Relaxed structures from a DFT study of these cases:
- Si2H6 adsorbed on bare Si(100), with buckled dimers (p(2×2))
- the reaction Si2H6 → SiH2(SiH3)* + H* on bare Si(100), with buckled dimers (p(2×2))
- the reaction Si2H6 → SiH3* + SiH3* on bare Si(100), with buckled dimers (p(2×2))

They can include metastable forms and reference structures, such as a clean host or a free molecule. Learned potentials proposed many of the starting structures, and made any amorphous part.

A slab (H22Si58), relaxed in r2SCAN+rVV10 with the first 32 atoms held:
80
Lattice="10.8715 0 0 0 10.8715 0 0 0 27.5" pbc="T T F"
H 0.814 0.798 6.007
H 6.227 0.815 6
H 1.92 1.904 6.007
H 7.338 1.927 6
H 3.515 3.532 6.007
H 8.969 3.509 6
H 4.622 4.638 6.007
H 10.08 4.62 6
H 6.25 6.233 6.007
H 0.791 6.251 6
H 7.356 7.339 6.007
H 1.903 7.362 6
H 3.533 8.945 6
H 8.951 8.968 6.007
H 4.644 10.056 6
H 10.057 10.074 6.007
Si 0 0 6.928
Si 5.436 0 6.928
Si 2.718 2.718 6.928
Si 8.154 2.718 6.928
Si 0 5.436 6.928
Si 5.436 5.436 6.928
Si 2.718 8.154 6.928
Si 8.154 8.154 6.928
Si 4.077 1.359 8.287
Si 9.513 1.359 8.287
Si 1.359 4.077 8.287
Si 6.795 4.077 8.287
Si 4.077 6.795 8.287
Si 9.513 6.795 8.287
Si 1.359 9.513 8.287
Si 6.795 9.513 8.287
Si 8.145 0.009 9.644
Si 5.481 2.673 9.642
Si 10.827 2.762 9.645
Si 2.706 5.447 9.642
Si 8.164 5.423 9.643
Si 0.049 8.106 9.639
Si 5.391 8.201 9.643
Si 2.729 10.864 9.646
Si 1.336 1.378 10.909
Si 4.094 4.055 10.897
Si 6.774 6.815 10.899
Si 9.538 9.487 10.896
Si 6.816 1.34 11.098
Si 9.491 4.097 11.1
Si 1.381 6.774 11.098
Si 4.058 9.537 11.1
Si 2.719 2.721 12.231
Si 5.425 5.441 12.22
Si 8.157 8.148 12.216
Si 10.867 10.87 12.228
Si 5.443 0.001 12.509
Si 8.151 2.718 12.509
Si 10.865 5.442 12.505
Si 2.711 8.163 12.503
Si 9.657 1.339 13.745
Si 6.639 4.089 13.744
Si 6.825 9.357 13.729
Si 4.079 1.509 13.761
Si 1.349 3.933 13.758
Si 4.226 6.813 13.755
Si 9.524 6.961 13.763
Si 1.193 9.501 13.765
Si 2.018 0.684 14.477
Si 3.401 4.762 14.486
Si 7.462 6.148 14.474
Si 8.812 10.21 14.651
Si 0.446 2.254 15.19
Si 4.976 3.191 15.196
Si 5.896 7.722 15.194
Si 10.456 8.57 15.274
H 6.094 0.394 16.141
H 8.273 3.457 16.3
H 8.437 10.683 16.333
Si 7.252 0.529 17.05
Si 7.985 2.698 17.541
H 6.922 3.367 18.328
H 7.069 10.55 18.252
H 9.214 2.574 18.363

A slab (H22Si58), relaxed in r2SCAN+rVV10 with the first 32 atoms held:
80
Lattice="10.8715 0 0 0 10.8715 0 0 0 27.5" pbc="T T F"
H 0.814 0.798 6.007
H 6.227 0.815 6
H 1.92 1.904 6.007
H 7.338 1.927 6
H 3.515 3.532 6.007
H 8.969 3.509 6
H 4.622 4.638 6.007
H 10.08 4.62 6
H 6.25 6.233 6.007
H 0.791 6.251 6
H 7.356 7.339 6.007
H 1.903 7.362 6
H 3.533 8.945 6
H 8.951 8.968 6.007
H 4.644 10.056 6
H 10.057 10.074 6.007
Si 0 0 6.928
Si 5.436 0 6.928
Si 2.718 2.718 6.928
Si 8.154 2.718 6.928
Si 0 5.436 6.928
Si 5.436 5.436 6.928
Si 2.718 8.154 6.928
Si 8.154 8.154 6.928
Si 4.077 1.359 8.287
Si 9.513 1.359 8.287
Si 1.359 4.077 8.287
Si 6.795 4.077 8.287
Si 4.077 6.795 8.287
Si 9.513 6.795 8.287
Si 1.359 9.513 8.287
Si 6.795 9.513 8.287
Si 8.145 0.009 9.644
Si 5.482 2.674 9.641
Si 10.827 2.764 9.642
Si 2.704 5.447 9.643
Si 8.164 5.426 9.646
Si 0.045 8.108 9.642
Si 5.39 8.2 9.64
Si 2.728 10.862 9.645
Si 1.337 1.381 10.903
Si 4.094 4.056 10.897
Si 6.77 6.818 10.9
Si 9.532 9.487 10.905
Si 6.818 1.34 11.095
Si 9.496 4.098 11.1
Si 1.377 6.774 11.099
Si 4.057 9.533 11.096
Si 2.724 2.714 12.229
Si 5.429 5.433 12.217
Si 8.159 8.144 12.228
Si 0 10.869 12.227
Si 8.157 2.719 12.504
Si 0.002 5.436 12.513
Si 2.72 8.15 12.501
Si 5.442 10.87 12.497
Si 6.633 4.086 13.723
Si 6.802 9.366 13.749
Si 9.666 1.361 13.76
Si 4.093 1.505 13.758
Si 1.373 3.933 13.76
Si 4.229 6.799 13.757
Si 9.501 6.943 13.756
Si 1.216 9.51 13.756
Si 2.035 0.694 14.492
Si 3.437 4.737 14.493
Si 8.859 10.169 14.483
Si 7.506 6.068 14.646
Si 0.462 2.268 15.202
Si 5.019 3.155 15.21
Si 5.872 7.73 15.214
Si 10.429 8.596 15.202
H 7.873 5.345 16.192
H 4.504 5.762 17.207
H 8.359 7.379 17.439
Si 7.694 6.065 17.58
Si 5.459 6.115 18.281
H 8.57 5.154 18.368
H 5.19 7.47 18.819
H 5.329 5.121 19.381

A slab (H22Si58), relaxed in r2SCAN+rVV10 with the first 32 atoms held:
80
Lattice="10.8715 0 0 0 10.8715 0 0 0 27.5" pbc="T T F"
H 0.814 0.798 6.007
H 6.227 0.815 6
H 1.92 1.904 6.007
H 7.338 1.927 6
H 3.515 3.532 6.007
H 8.969 3.509 6
H 4.622 4.638 6.007
H 10.08 4.62 6
H 6.25 6.233 6.007
H 0.791 6.251 6
H 7.356 7.339 6.007
H 1.903 7.362 6
H 3.533 8.945 6
H 8.951 8.968 6.007
H 4.644 10.056 6
H 10.057 10.074 6.007
Si 0 0 6.928
Si 5.436 0 6.928
Si 2.718 2.718 6.928
Si 8.154 2.718 6.928
Si 0 5.436 6.928
Si 5.436 5.436 6.928
Si 2.718 8.154 6.928
Si 8.154 8.154 6.928
Si 4.077 1.359 8.287
Si 9.513 1.359 8.287
Si 1.359 4.077 8.287
Si 6.795 4.077 8.287
Si 4.077 6.795 8.287
Si 9.513 6.795 8.287
Si 1.359 9.513 8.287
Si 6.795 9.513 8.287
Si 8.143 0.014 9.645
Si 5.477 2.68 9.645
Si 10.826 2.763 9.642
Si 2.707 5.446 9.646
Si 8.172 5.418 9.641
Si 0.039 8.112 9.644
Si 5.393 8.196 9.637
Si 2.726 10.864 9.646
Si 1.335 1.384 10.904
Si 4.097 4.061 10.914
Si 6.779 6.81 10.886
Si 9.53 9.498 10.909
Si 6.819 1.349 11.096
Si 9.497 4.092 11.106
Si 1.37 6.769 11.096
Si 4.059 9.53 11.092
Si 0.004 0.001 12.236
Si 2.716 2.716 12.237
Si 5.473 5.415 12.217
Si 8.173 8.125 12.207
Si 5.433 0.008 12.49
Si 8.154 2.719 12.52
Si 10.869 5.436 12.518
Si 2.711 8.155 12.49
Si 4.187 6.74 13.707
Si 9.46 6.918 13.743
Si 6.849 9.404 13.705
Si 9.672 1.364 13.775
Si 4.078 1.5 13.762
Si 1.349 3.918 13.777
Si 6.679 4.125 13.759
Si 1.217 9.508 13.763
Si 2.023 0.692 14.502
Si 3.426 4.682 14.495
Si 8.907 10.161 14.497
Si 7.698 5.901 14.946
Si 5.993 7.598 14.965
Si 0.452 2.264 15.234
Si 5.026 3.151 15.179
Si 10.436 8.556 15.179
H 4.134 9.224 16.912
H 9.688 4.797 17.142
Si 8.341 5.426 17.148
Si 5.29 8.302 17.08
H 7.373 4.499 17.79
H 6.386 9.021 17.779
H 8.398 6.684 17.936
H 4.862 7.136 17.897

A slab (H22Si58), relaxed in r2SCAN+rVV10 with the first 32 atoms held:
80
Lattice="10.8715 0 0 0 10.8715 0 0 0 27.5" pbc="T T F"
H 0.814 0.798 6.007
H 6.227 0.815 6
H 1.92 1.904 6.007
H 7.338 1.927 6
H 3.515 3.532 6.007
H 8.969 3.509 6
H 4.622 4.638 6.007
H 10.08 4.62 6
H 6.25 6.233 6.007
H 0.791 6.251 6
H 7.356 7.339 6.007
H 1.903 7.362 6
H 3.533 8.945 6
H 8.951 8.968 6.007
H 4.644 10.056 6
H 10.057 10.074 6.007
Si 0 0 6.928
Si 5.436 0 6.928
Si 2.718 2.718 6.928
Si 8.154 2.718 6.928
Si 0 5.436 6.928
Si 5.436 5.436 6.928
Si 2.718 8.154 6.928
Si 8.154 8.154 6.928
Si 4.077 1.359 8.287
Si 9.513 1.359 8.287
Si 1.359 4.077 8.287
Si 6.795 4.077 8.287
Si 4.077 6.795 8.287
Si 9.513 6.795 8.287
Si 1.359 9.513 8.287
Si 6.795 9.513 8.287
Si 8.142 0.007 9.646
Si 5.475 2.683 9.644
Si 10.834 2.757 9.642
Si 2.71 5.449 9.645
Si 8.176 5.415 9.635
Si 0.034 8.115 9.644
Si 5.387 8.204 9.638
Si 2.721 10.87 9.652
Si 1.333 1.386 10.926
Si 4.081 4.049 10.92
Si 6.781 6.811 10.871
Si 9.539 9.508 10.923
Si 6.81 1.339 11.086
Si 9.502 4.089 11.094
Si 1.377 6.78 11.086
Si 4.056 9.536 11.098
Si 5.456 5.439 12.198
Si 8.151 8.133 12.206
Si 2.729 2.707 12.265
Si 0.011 10.862 12.263
Si 5.404 0.04 12.501
Si 8.176 2.687 12.488
Si 0.031 5.416 12.491
Si 2.678 8.188 12.497
Si 6.64 4.038 13.696
Si 4.136 6.74 13.684
Si 9.554 6.951 13.706
Si 6.851 9.455 13.694
Si 9.693 1.384 13.792
Si 3.998 1.47 13.792
Si 1.335 3.898 13.794
Si 1.25 9.594 13.789
Si 3.403 4.673 14.481
Si 8.922 10.186 14.482
Si 7.637 5.951 14.581
Si 5.959 7.626 14.88
Si 2.18 0.54 14.984
Si 5.011 3.143 15.168
Si 10.455 8.584 15.17
Si 0.457 2.262 15.28
H 2.638 0.077 16.332
H 7.96 5.551 16.261
Si 5.845 7.672 17.223
Si 7.532 6.114 17.684
H 4.556 7.169 17.766
H 6.185 8.977 17.846
H 8.824 6.641 18.179
H 7.16 4.858 18.376

A slab (H22Si58), relaxed in r2SCAN+rVV10 with the first 32 atoms held:
80
Lattice="10.8715 0 0 0 10.8715 0 0 0 27.5" pbc="T T F"
H 0.814 0.798 6.007
H 6.227 0.815 6
H 1.92 1.904 6.007
H 7.338 1.927 6
H 3.515 3.532 6.007
H 8.969 3.509 6
H 4.622 4.638 6.007
H 10.08 4.62 6
H 6.25 6.233 6.007
H 0.791 6.251 6
H 7.356 7.339 6.007
H 1.903 7.362 6
H 3.533 8.945 6
H 8.951 8.968 6.007
H 4.644 10.056 6
H 10.057 10.074 6.007
Si 0 0 6.928
Si 5.436 0 6.928
Si 2.718 2.718 6.928
Si 8.154 2.718 6.928
Si 0 5.436 6.928
Si 5.436 5.436 6.928
Si 2.718 8.154 6.928
Si 8.154 8.154 6.928
Si 4.077 1.359 8.287
Si 9.513 1.359 8.287
Si 1.359 4.077 8.287
Si 6.795 4.077 8.287
Si 4.077 6.795 8.287
Si 9.513 6.795 8.287
Si 1.359 9.513 8.287
Si 6.795 9.513 8.287
Si 8.14 0.011 9.645
Si 5.474 2.677 9.644
Si 10.829 2.761 9.637
Si 2.708 5.448 9.646
Si 8.161 5.429 9.646
Si 0.042 8.115 9.644
Si 5.391 8.199 9.643
Si 2.737 10.853 9.641
Si 1.344 1.375 10.885
Si 4.093 4.058 10.913
Si 6.771 6.819 10.907
Si 9.529 9.495 10.909
Si 6.803 1.334 11.096
Si 9.495 4.095 11.092
Si 1.385 6.785 11.096
Si 4.062 9.528 11.107
Si 2.738 2.683 12.214
Si 5.437 5.437 12.239
Si 8.155 8.151 12.238
Si 0.031 10.852 12.206
Si 5.433 0.001 12.522
Si 8.144 2.721 12.488
Si 10.87 5.445 12.489
Si 2.717 8.157 12.52
Si 9.621 1.305 13.699
Si 1.414 3.969 13.704
Si 1.235 9.566 13.748
Si 4.025 1.478 13.758
Si 6.652 4.074 13.765
Si 4.234 6.804 13.777
Si 9.52 6.939 13.766
Si 6.79 9.356 13.776
Si 3.472 4.726 14.495
Si 7.466 6.127 14.504
Si 8.867 10.118 14.495
Si 2.251 0.461 14.949
Si 0.552 2.165 14.961
Si 5 3.125 15.185
Si 5.894 7.698 15.229
Si 10.47 8.59 15.187
H 9.736 4.018 16.862
Si 10.682 2.884 17.056
H 3.505 9.418 17.127
Si 2.769 10.709 17.146
H 3.615 0.873 17.793
H 9.976 1.782 17.758
H 0.954 3.346 17.884
H 1.52 10.548 17.934

A slab (H22Si58), relaxed in r2SCAN+rVV10 with the first 32 atoms held:
80
Lattice="10.8715 0 0 0 10.8715 0 0 0 27.5" pbc="T T F"
H 0.814 0.798 6.007
H 6.227 0.815 6
H 1.92 1.904 6.007
H 7.338 1.927 6
H 3.515 3.532 6.007
H 8.969 3.509 6
H 4.622 4.638 6.007
H 10.08 4.62 6
H 6.25 6.233 6.007
H 0.791 6.251 6
H 7.356 7.339 6.007
H 1.903 7.362 6
H 3.533 8.945 6
H 8.951 8.968 6.007
H 4.644 10.056 6
H 10.057 10.074 6.007
Si 0 0 6.928
Si 5.436 0 6.928
Si 2.718 2.718 6.928
Si 8.154 2.718 6.928
Si 0 5.436 6.928
Si 5.436 5.436 6.928
Si 2.718 8.154 6.928
Si 8.154 8.154 6.928
Si 4.077 1.359 8.287
Si 9.513 1.359 8.287
Si 1.359 4.077 8.287
Si 6.795 4.077 8.287
Si 4.077 6.795 8.287
Si 9.513 6.795 8.287
Si 1.359 9.513 8.287
Si 6.795 9.513 8.287
Si 8.14 0.011 9.638
Si 5.477 2.685 9.639
Si 10.833 2.757 9.647
Si 2.713 5.445 9.646
Si 8.173 5.418 9.644
Si 0.043 8.108 9.639
Si 5.391 8.197 9.642
Si 2.722 10.864 9.649
Si 1.344 1.385 10.925
Si 4.095 4.053 10.918
Si 6.765 6.795 10.893
Si 9.531 9.495 10.897
Si 6.815 1.349 11.077
Si 9.506 4.095 11.103
Si 1.378 6.775 11.088
Si 4.053 9.53 11.096
Si 5.438 5.439 12.238
Si 8.155 8.132 12.196
Si 10.866 10.863 12.239
Si 2.712 2.727 12.255
Si 5.408 0.044 12.475
Si 8.15 2.715 12.492
Si 0.04 5.415 12.509
Si 2.707 8.154 12.501
Si 6.608 4.029 13.739
Si 4.111 6.679 13.729
Si 9.542 6.949 13.707
Si 6.844 9.458 13.67
Si 9.667 1.385 13.767
Si 4.097 1.544 13.787
Si 1.448 3.967 13.779
Si 1.217 9.521 13.767
Si 2.04 0.717 14.486
Si 8.9 10.19 14.486
Si 7.609 5.962 14.569
Si 5.936 7.647 14.862
Si 3.281 4.861 14.984
Si 0.473 2.295 15.167
Si 10.427 8.58 15.203
Si 5.016 3.157 15.287
H 2.832 5.357 16.324
H 8.047 5.698 16.291
Si 5.974 7.843 17.2
Si 7.316 5.984 17.664
H 6.659 9.082 17.654
H 6.572 4.723 17.89
H 4.664 7.709 17.886
H 8.47 6.106 18.587

A slab (H22Si58), relaxed in r2SCAN+rVV10 with the first 32 atoms held:
80
Lattice="10.8715 0 0 0 10.8715 0 0 0 27.5" pbc="T T F"
H 0.814 0.798 6.007
H 6.227 0.815 6
H 1.92 1.904 6.007
H 7.338 1.927 6
H 3.515 3.532 6.007
H 8.969 3.509 6
H 4.622 4.638 6.007
H 10.08 4.62 6
H 6.25 6.233 6.007
H 0.791 6.251 6
H 7.356 7.339 6.007
H 1.903 7.362 6
H 3.533 8.945 6
H 8.951 8.968 6.007
H 4.644 10.056 6
H 10.057 10.074 6.007
Si 0 0 6.928
Si 5.436 0 6.928
Si 2.718 2.718 6.928
Si 8.154 2.718 6.928
Si 0 5.436 6.928
Si 5.436 5.436 6.928
Si 2.718 8.154 6.928
Si 8.154 8.154 6.928
Si 4.077 1.359 8.287
Si 9.513 1.359 8.287
Si 1.359 4.077 8.287
Si 6.795 4.077 8.287
Si 4.077 6.795 8.287
Si 9.513 6.795 8.287
Si 1.359 9.513 8.287
Si 6.795 9.513 8.287
Si 8.143 0.013 9.646
Si 5.478 2.679 9.644
Si 10.826 2.764 9.643
Si 2.705 5.447 9.646
Si 8.173 5.417 9.641
Si 0.039 8.112 9.644
Si 5.393 8.197 9.637
Si 2.726 10.864 9.646
Si 1.335 1.384 10.906
Si 4.095 4.06 10.911
Si 6.78 6.811 10.886
Si 9.53 9.495 10.911
Si 6.82 1.35 11.096
Si 9.498 4.092 11.107
Si 1.368 6.769 11.096
Si 4.059 9.531 11.091
Si 0.003 0.001 12.238
Si 2.718 2.715 12.238
Si 5.469 5.416 12.211
Si 8.175 8.121 12.211
Si 5.434 0.009 12.488
Si 8.153 2.721 12.521
Si 10.869 5.437 12.521
Si 2.709 8.156 12.488
Si 4.185 6.741 13.702
Si 6.849 9.404 13.702
Si 9.671 1.366 13.776
Si 4.081 1.501 13.764
Si 1.353 3.919 13.776
Si 6.674 4.129 13.754
Si 9.461 6.915 13.755
Si 1.217 9.509 13.764
Si 2.028 0.69 14.504
Si 3.429 4.681 14.495
Si 8.909 10.16 14.495
Si 7.689 5.901 14.95
Si 5.988 7.602 14.961
Si 0.457 2.261 15.23
Si 5.031 3.152 15.183
Si 10.438 8.559 15.184
H 4.23 9.402 16.838
Si 5.254 8.342 17.052
H 9.269 4.284 17.164
Si 8.231 5.349 17.158
H 4.64 7.227 17.817
H 6.384 8.914 17.828
H 7.023 4.858 17.869
H 8.753 6.544 17.868

A slab (H22Si58), relaxed in r2SCAN+rVV10 with the first 32 atoms held:
80
Lattice="10.8715 0 0 0 10.8715 0 0 0 27.5" pbc="T T F"
H 0.814 0.798 6.007
H 6.227 0.815 6
H 1.92 1.904 6.007
H 7.338 1.927 6
H 3.515 3.532 6.007
H 8.969 3.509 6
H 4.622 4.638 6.007
H 10.08 4.62 6
H 6.25 6.233 6.007
H 0.791 6.251 6
H 7.356 7.339 6.007
H 1.903 7.362 6
H 3.533 8.945 6
H 8.951 8.968 6.007
H 4.644 10.056 6
H 10.057 10.074 6.007
Si 0 0 6.928
Si 5.436 0 6.928
Si 2.718 2.718 6.928
Si 8.154 2.718 6.928
Si 0 5.436 6.928
Si 5.436 5.436 6.928
Si 2.718 8.154 6.928
Si 8.154 8.154 6.928
Si 4.077 1.359 8.287
Si 9.513 1.359 8.287
Si 1.359 4.077 8.287
Si 6.795 4.077 8.287
Si 4.077 6.795 8.287
Si 9.513 6.795 8.287
Si 1.359 9.513 8.287
Si 6.795 9.513 8.287
Si 8.143 0.013 9.646
Si 5.478 2.679 9.644
Si 10.826 2.764 9.642
Si 2.705 5.447 9.645
Si 8.173 5.417 9.641
Si 0.039 8.113 9.644
Si 5.393 8.197 9.637
Si 2.726 10.864 9.645
Si 1.335 1.384 10.905
Si 4.095 4.06 10.91
Si 6.78 6.811 10.885
Si 9.53 9.495 10.911
Si 6.82 1.35 11.096
Si 9.498 4.092 11.107
Si 1.368 6.769 11.096
Si 4.059 9.531 11.091
Si 0.003 0.001 12.236
Si 2.718 2.716 12.236
Si 5.469 5.416 12.21
Si 8.174 8.121 12.211
Si 5.434 0.009 12.488
Si 8.153 2.721 12.52
Si 10.869 5.437 12.52
Si 2.709 8.156 12.487
Si 4.185 6.741 13.701
Si 6.85 9.405 13.703
Si 9.671 1.366 13.775
Si 4.082 1.501 13.763
Si 1.353 3.919 13.775
Si 6.674 4.129 13.753
Si 9.461 6.915 13.754
Si 1.217 9.509 13.762
Si 2.027 0.691 14.501
Si 3.43 4.681 14.493
Si 8.909 10.161 14.494
Si 7.689 5.9 14.948
Si 5.988 7.601 14.961
Si 0.457 2.262 15.229
Si 5.031 3.152 15.182
Si 10.438 8.559 15.182
H 4.256 9.409 16.862
Si 5.255 8.323 17.058
H 9.268 4.281 17.163
Si 8.232 5.348 17.156
H 4.614 7.204 17.795
H 7.022 4.86 17.867
H 8.756 6.543 17.866
H 6.392 8.853 17.854
